Relaxed structures from a DFT study of Ta(HCl)(NH2)Cl2 adsorbed on N-terminated ε-TaN(10-11)

They can include metastable forms and reference structures, such as a clean host or a free molecule. Learned potentials proposed many of the starting structures, and made any amorphous part.

A slab (Cl3H3N49Ta49), relaxed in rev-vdW-DF2 with the first 56 atoms held:
104
Lattice="10.7408 0 0 0 10.4199 0 0 0 25" pbc="T T F"
N 3.712 1.023 6
N 9.083 3.628 6
N 3.712 6.233 6
N 9.083 8.838 6
Ta 5.541 0 6.553
Ta 0.17 2.605 6.553
Ta 5.541 5.21 6.553
Ta 0.17 7.815 6.553
Ta 2.224 0 6.961
N 7.594 0.559 6.961
Ta 7.594 2.605 6.961
N 2.224 3.164 6.961
Ta 2.224 5.21 6.961
N 7.594 5.769 6.961
Ta 7.594 7.815 6.961
N 2.224 8.374 6.961
Ta 9.648 0 7.369
Ta 4.277 2.605 7.369
Ta 9.648 5.21 7.369
Ta 4.277 7.815 7.369
N 0.735 1.023 7.922
N 6.106 3.628 7.922
N 0.735 6.233 7.922
N 6.106 8.838 7.922
N 5.292 1.023 8.447
N 10.662 3.628 8.447
N 5.292 6.233 8.447
N 10.662 8.838 8.447
Ta 7.12 0 9
Ta 1.75 2.605 9
Ta 7.12 5.21 9
Ta 1.75 7.815 9
Ta 3.803 0 9.408
N 9.174 0.559 9.408
Ta 9.174 2.605 9.408
N 3.803 3.164 9.408
Ta 3.803 5.21 9.408
N 9.174 5.769 9.408
Ta 9.174 7.815 9.408
N 3.803 8.374 9.408
Ta 0.486 0 9.816
Ta 5.857 2.605 9.816
Ta 0.486 5.21 9.816
Ta 5.857 7.815 9.816
N 2.315 1.023 10.369
N 7.685 3.628 10.369
N 2.315 6.233 10.369
N 7.685 8.838 10.369
N 6.872 1.023 10.894
N 1.501 3.628 10.894
N 6.872 6.233 10.894
N 1.501 8.838 10.894
Ta 8.7 0 11.447
Ta 3.33 2.605 11.447
Ta 8.7 5.21 11.447
Ta 3.33 7.815 11.447
Ta 5.387 5.204 11.837
N 0.018 5.778 11.818
N 0.012 0.554 11.862
Ta 0.017 2.599 11.867
N 5.382 3.167 11.859
Ta 0.014 7.809 11.855
N 5.388 8.37 11.855
Ta 5.391 10.41 11.853
Ta 2.07 0.006 12.262
Ta 7.439 2.6 12.268
Ta 2.071 5.197 12.259
Ta 7.45 7.819 12.284
N 3.901 1.025 12.787
N 9.26 3.632 12.795
N 3.913 6.229 12.79
N 9.266 8.827 12.827
N 8.394 6.198 13.327
N 3.05 8.822 13.335
N 8.421 0.98 13.363
N 3.025 3.584 13.35
Ta 4.965 2.635 13.923
Ta 10.331 5.233 13.865
Ta 5.002 7.821 13.941
Ta 10.377 10.407 13.931
Ta 1.512 7.794 14.242
Ta 6.843 0.004 14.266
N 1.635 0.638 14.313
Ta 1.435 2.652 14.308
N 6.99 3.154 14.296
N 1.634 5.782 14.29
N 7.007 8.422 14.324
Ta 6.976 5.167 14.48
Ta 3.719 0.044 14.589
Ta 9.05 2.622 14.64
Ta 3.736 5.254 14.597
Ta 9.085 7.724 14.695
N 0.046 8.765 15.124
N 5.35 0.988 15.165
N 5.329 6.224 15.175
N 10.697 3.722 15.298
Ta 9.285 4.952 16.458
N 7.184 4.872 16.666
H 6.748 3.998 16.981
H 6.706 5.659 17.114
Cl 8.824 2.531 17.158
Cl 8.925 7.336 17.199
Cl 0.792 5.464 17.695
H 0.582 6.747 17.936

A slab (Cl3H3N49Ta49), relaxed in rev-vdW-DF2 with the first 56 atoms held:
104
Lattice="10.7408 0 0 0 10.4199 0 0 0 25" pbc="T T F"
N 3.712 1.023 6
N 9.083 3.628 6
N 3.712 6.233 6
N 9.083 8.838 6
Ta 5.541 0 6.553
Ta 0.17 2.605 6.553
Ta 5.541 5.21 6.553
Ta 0.17 7.815 6.553
Ta 2.224 0 6.961
N 7.594 0.559 6.961
Ta 7.594 2.605 6.961
N 2.224 3.164 6.961
Ta 2.224 5.21 6.961
N 7.594 5.769 6.961
Ta 7.594 7.815 6.961
N 2.224 8.374 6.961
Ta 9.648 0 7.369
Ta 4.277 2.605 7.369
Ta 9.648 5.21 7.369
Ta 4.277 7.815 7.369
N 0.735 1.023 7.922
N 6.106 3.628 7.922
N 0.735 6.233 7.922
N 6.106 8.838 7.922
N 5.292 1.023 8.447
N 10.662 3.628 8.447
N 5.292 6.233 8.447
N 10.662 8.838 8.447
Ta 7.12 0 9
Ta 1.75 2.605 9
Ta 7.12 5.21 9
Ta 1.75 7.815 9
Ta 3.803 0 9.408
N 9.174 0.559 9.408
Ta 9.174 2.605 9.408
N 3.803 3.164 9.408
Ta 3.803 5.21 9.408
N 9.174 5.769 9.408
Ta 9.174 7.815 9.408
N 3.803 8.374 9.408
Ta 0.486 0 9.816
Ta 5.857 2.605 9.816
Ta 0.486 5.21 9.816
Ta 5.857 7.815 9.816
N 2.315 1.023 10.369
N 7.685 3.628 10.369
N 2.315 6.233 10.369
N 7.685 8.838 10.369
N 6.872 1.023 10.894
N 1.501 3.628 10.894
N 6.872 6.233 10.894
N 1.501 8.838 10.894
Ta 8.7 0 11.447
Ta 3.33 2.605 11.447
Ta 8.7 5.21 11.447
Ta 3.33 7.815 11.447
N 5.384 3.173 11.821
Ta 0.018 7.807 11.847
N 0.013 0.56 11.864
Ta 0.03 2.599 11.868
Ta 5.386 5.203 11.854
N 0.022 5.765 11.853
N 5.384 8.367 11.861
Ta 5.389 10.412 11.861
Ta 7.436 2.596 12.253
Ta 2.083 5.212 12.284
Ta 7.44 7.824 12.261
Ta 2.072 10.417 12.267
N 3.897 1.024 12.799
N 9.288 3.634 12.815
N 3.897 6.222 12.824
N 9.276 8.84 12.791
N 8.405 0.992 13.346
N 3.025 3.587 13.349
N 8.407 6.226 13.323
N 3.056 8.802 13.343
Ta 10.342 0.018 13.928
Ta 4.951 2.606 13.874
Ta 10.334 5.283 13.902
Ta 5.003 7.795 13.932
Ta 6.829 0.029 14.29
N 1.624 0.525 14.303
N 6.987 3.15 14.29
Ta 6.89 5.176 14.253
N 1.624 5.819 14.317
Ta 1.49 7.821 14.272
N 7.002 8.442 14.308
Ta 1.614 2.537 14.441
Ta 9.032 2.643 14.582
Ta 9.09 7.85 14.593
Ta 3.685 10.392 14.649
Ta 3.712 5.142 14.71
N 5.427 6.156 15.113
N 10.719 3.664 15.229
N 10.728 8.792 15.161
N 5.367 1.083 15.272
H 0.087 3.974 16.203
Ta 4.075 2.276 16.543
N 3.59 0.181 16.815
Cl 1.639 2.177 17.03
Cl 3.536 4.736 17.144
H 4.378 10.053 17.178
H 2.741 10.353 17.328
Cl 5.959 2.628 17.883

A slab (Cl3H3N49Ta49), relaxed in rev-vdW-DF2 with the first 56 atoms held:
104
Lattice="10.7408 0 0 0 10.4199 0 0 0 25" pbc="T T F"
N 3.712 1.023 6
N 9.083 3.628 6
N 3.712 6.233 6
N 9.083 8.838 6
Ta 5.541 0 6.553
Ta 0.17 2.605 6.553
Ta 5.541 5.21 6.553
Ta 0.17 7.815 6.553
Ta 2.224 0 6.961
N 7.594 0.559 6.961
Ta 7.594 2.605 6.961
N 2.224 3.164 6.961
Ta 2.224 5.21 6.961
N 7.594 5.769 6.961
Ta 7.594 7.815 6.961
N 2.224 8.374 6.961
Ta 9.648 0 7.369
Ta 4.277 2.605 7.369
Ta 9.648 5.21 7.369
Ta 4.277 7.815 7.369
N 0.735 1.023 7.922
N 6.106 3.628 7.922
N 0.735 6.233 7.922
N 6.106 8.838 7.922
N 5.292 1.023 8.447
N 10.662 3.628 8.447
N 5.292 6.233 8.447
N 10.662 8.838 8.447
Ta 7.12 0 9
Ta 1.75 2.605 9
Ta 7.12 5.21 9
Ta 1.75 7.815 9
Ta 3.803 0 9.408
N 9.174 0.559 9.408
Ta 9.174 2.605 9.408
N 3.803 3.164 9.408
Ta 3.803 5.21 9.408
N 9.174 5.769 9.408
Ta 9.174 7.815 9.408
N 3.803 8.374 9.408
Ta 0.486 0 9.816
Ta 5.857 2.605 9.816
Ta 0.486 5.21 9.816
Ta 5.857 7.815 9.816
N 2.315 1.023 10.369
N 7.685 3.628 10.369
N 2.315 6.233 10.369
N 7.685 8.838 10.369
N 6.872 1.023 10.894
N 1.501 3.628 10.894
N 6.872 6.233 10.894
N 1.501 8.838 10.894
Ta 8.7 0 11.447
Ta 3.33 2.605 11.447
Ta 8.7 5.21 11.447
Ta 3.33 7.815 11.447
N 0.006 0.548 11.849
Ta 0.028 7.79 11.85
Ta 0.007 2.592 11.86
N 5.377 3.156 11.861
Ta 5.397 5.195 11.858
N 0.018 5.75 11.856
N 5.383 8.375 11.851
Ta 5.396 10.409 11.851
Ta 7.43 2.601 12.306
Ta 2.076 5.216 12.262
Ta 7.442 7.821 12.264
Ta 2.054 10.414 12.252
N 3.9 1.022 12.786
N 9.253 3.618 12.823
N 3.909 6.243 12.782
N 9.284 8.825 12.782
N 8.415 0.99 13.328
N 8.427 6.212 13.309
N 3.039 8.819 13.315
N 3.043 3.619 13.393
Ta 4.914 2.608 13.915
Ta 10.366 5.195 13.922
Ta 4.974 7.844 13.927
Ta 10.342 10.409 13.932
Ta 1.488 2.558 14.24
N 1.62 0.542 14.325
Ta 6.875 5.282 14.277
N 1.622 5.81 14.315
Ta 1.507 7.822 14.27
N 7.047 8.32 14.348
Ta 7 10.383 14.407
N 6.959 3.232 14.489
Ta 3.701 0.014 14.562
Ta 3.686 5.334 14.624
Ta 9.088 7.834 14.588
Ta 9.102 2.556 14.703
N 0.069 3.578 15.12
N 5.396 6.24 15.159
N 10.738 8.781 15.171
N 5.249 1.01 15.329
Ta 6.665 2.048 16.217
Cl 4.327 3.634 16.44
N 7.209 10.401 16.606
H 8.142 10.197 16.972
H 6.512 9.83 17.101
Cl 8.79 2.759 17.263
H 4.762 2.54 18.69
Cl 5.808 1.777 18.854

A slab (Cl3H3N49Ta49), relaxed in rev-vdW-DF2 with the first 56 atoms held:
104
Lattice="10.7408 0 0 0 10.4199 0 0 0 25" pbc="T T F"
N 3.712 1.023 6
N 9.083 3.628 6
N 3.712 6.233 6
N 9.083 8.838 6
Ta 5.541 0 6.553
Ta 0.17 2.605 6.553
Ta 5.541 5.21 6.553
Ta 0.17 7.815 6.553
Ta 2.224 0 6.961
N 7.594 0.559 6.961
Ta 7.594 2.605 6.961
N 2.224 3.164 6.961
Ta 2.224 5.21 6.961
N 7.594 5.769 6.961
Ta 7.594 7.815 6.961
N 2.224 8.374 6.961
Ta 9.648 0 7.369
Ta 4.277 2.605 7.369
Ta 9.648 5.21 7.369
Ta 4.277 7.815 7.369
N 0.735 1.023 7.922
N 6.106 3.628 7.922
N 0.735 6.233 7.922
N 6.106 8.838 7.922
N 5.292 1.023 8.447
N 10.662 3.628 8.447
N 5.292 6.233 8.447
N 10.662 8.838 8.447
Ta 7.12 0 9
Ta 1.75 2.605 9
Ta 7.12 5.21 9
Ta 1.75 7.815 9
Ta 3.803 0 9.408
N 9.174 0.559 9.408
Ta 9.174 2.605 9.408
N 3.803 3.164 9.408
Ta 3.803 5.21 9.408
N 9.174 5.769 9.408
Ta 9.174 7.815 9.408
N 3.803 8.374 9.408
Ta 0.486 0 9.816
Ta 5.857 2.605 9.816
Ta 0.486 5.21 9.816
Ta 5.857 7.815 9.816
N 2.315 1.023 10.369
N 7.685 3.628 10.369
N 2.315 6.233 10.369
N 7.685 8.838 10.369
N 6.872 1.023 10.894
N 1.501 3.628 10.894
N 6.872 6.233 10.894
N 1.501 8.838 10.894
Ta 8.7 0 11.447
Ta 3.33 2.605 11.447
Ta 8.7 5.21 11.447
Ta 3.33 7.815 11.447
N 5.378 3.148 11.843
Ta 5.388 5.191 11.846
N 0.028 5.779 11.844
Ta 5.396 10.393 11.849
N 0.015 0.562 11.854
Ta 0.028 2.603 11.861
Ta 0.025 7.81 11.863
N 5.378 8.356 11.858
Ta 7.431 2.597 12.259
Ta 2.082 5.201 12.289
Ta 7.43 7.82 12.262
Ta 2.068 10.415 12.271
N 3.91 1.003 12.785
N 9.263 3.636 12.782
N 3.903 6.224 12.793
N 9.265 8.841 12.8
N 8.427 1.016 13.343
N 3.044 3.571 13.338
N 8.411 6.231 13.332
N 3.021 8.793 13.352
Ta 10.358 0.032 13.93
Ta 4.985 2.59 13.915
Ta 10.287 5.269 13.89
Ta 4.984 7.79 13.935
Ta 6.873 5.179 14.244
Ta 6.867 0.002 14.267
N 1.667 0.545 14.334
N 7.001 3.154 14.334
N 6.992 8.409 14.315
Ta 1.56 2.589 14.366
N 1.637 5.776 14.369
Ta 1.496 7.848 14.394
Ta 3.716 0.018 14.595
Ta 9.078 2.682 14.571
Ta 9.072 7.872 14.597
Ta 3.747 5.122 14.68
N 5.438 6.172 15.128
N 5.371 0.964 15.161
N 10.677 8.868 15.153
N 10.7 3.694 15.274
Ta 1.21 4.918 16.232
N 3.31 5.013 16.783
Cl 1.511 7.294 17.039
Cl 1.767 2.403 17.062
H 3.676 4.142 17.178
H 3.643 5.811 17.333
H 0.425 3.274 18.282
Cl 10.646 4.499 18.541

A slab (Cl3H3N49Ta49), relaxed in rev-vdW-DF2 with the first 56 atoms held:
104
Lattice="10.7408 0 0 0 10.4199 0 0 0 25" pbc="T T F"
N 3.712 1.023 6
N 9.083 3.628 6
N 3.712 6.233 6
N 9.083 8.838 6
Ta 5.541 0 6.553
Ta 0.17 2.605 6.553
Ta 5.541 5.21 6.553
Ta 0.17 7.815 6.553
Ta 2.224 0 6.961
N 7.594 0.559 6.961
Ta 7.594 2.605 6.961
N 2.224 3.164 6.961
Ta 2.224 5.21 6.961
N 7.594 5.769 6.961
Ta 7.594 7.815 6.961
N 2.224 8.374 6.961
Ta 9.648 0 7.369
Ta 4.277 2.605 7.369
Ta 9.648 5.21 7.369
Ta 4.277 7.815 7.369
N 0.735 1.023 7.922
N 6.106 3.628 7.922
N 0.735 6.233 7.922
N 6.106 8.838 7.922
N 5.292 1.023 8.447
N 10.662 3.628 8.447
N 5.292 6.233 8.447
N 10.662 8.838 8.447
Ta 7.12 0 9
Ta 1.75 2.605 9
Ta 7.12 5.21 9
Ta 1.75 7.815 9
Ta 3.803 0 9.408
N 9.174 0.559 9.408
Ta 9.174 2.605 9.408
N 3.803 3.164 9.408
Ta 3.803 5.21 9.408
N 9.174 5.769 9.408
Ta 9.174 7.815 9.408
N 3.803 8.374 9.408
Ta 0.486 0 9.816
Ta 5.857 2.605 9.816
Ta 0.486 5.21 9.816
Ta 5.857 7.815 9.816
N 2.315 1.023 10.369
N 7.685 3.628 10.369
N 2.315 6.233 10.369
N 7.685 8.838 10.369
N 6.872 1.023 10.894
N 1.501 3.628 10.894
N 6.872 6.233 10.894
N 1.501 8.838 10.894
Ta 8.7 0 11.447
Ta 3.33 2.605 11.447
Ta 8.7 5.21 11.447
Ta 3.33 7.815 11.447
Ta 0.027 2.581 11.848
N 0.003 5.763 11.841
N 5.382 8.388 11.819
Ta 5.386 0.007 11.853
N 0.027 0.541 11.861
N 5.391 3.161 11.85
Ta 5.403 5.2 11.867
Ta 0.013 7.808 11.863
Ta 2.093 0.009 12.288
Ta 7.448 2.597 12.264
Ta 2.051 5.199 12.253
Ta 7.425 7.816 12.294
N 3.891 1.037 12.803
N 9.28 3.62 12.78
N 3.879 6.211 12.783
N 9.259 8.838 12.814
N 3.038 3.613 13.338
N 8.452 1 13.354
N 8.419 6.194 13.363
N 3.059 8.82 13.357
Ta 4.902 7.815 13.848
Ta 10.395 0.003 13.926
Ta 4.979 2.635 13.907
Ta 10.345 5.213 13.909
Ta 6.853 0.033 14.298
N 1.664 0.588 14.336
Ta 1.49 2.595 14.274
N 7.018 3.2 14.297
Ta 6.897 5.174 14.308
N 1.61 5.761 14.323
Ta 1.499 7.778 14.255
N 6.95 8.395 14.364
Ta 9.113 2.622 14.58
Ta 3.648 5.243 14.566
Ta 9.135 7.786 14.669
Ta 3.804 10.376 14.716
N 5.39 1.093 15.11
N 0.007 3.594 15.155
N 0.025 8.77 15.163
N 5.381 6.25 15.347
Ta 5.843 8.338 16.264
H 5.248 6.057 16.366
Cl 8.021 6.659 16.627
N 4.157 9.736 16.769
Cl 7.439 10.062 16.894
H 3.47 9.222 17.331
H 4.502 0.086 17.356
Cl 5.001 7.244 18.258
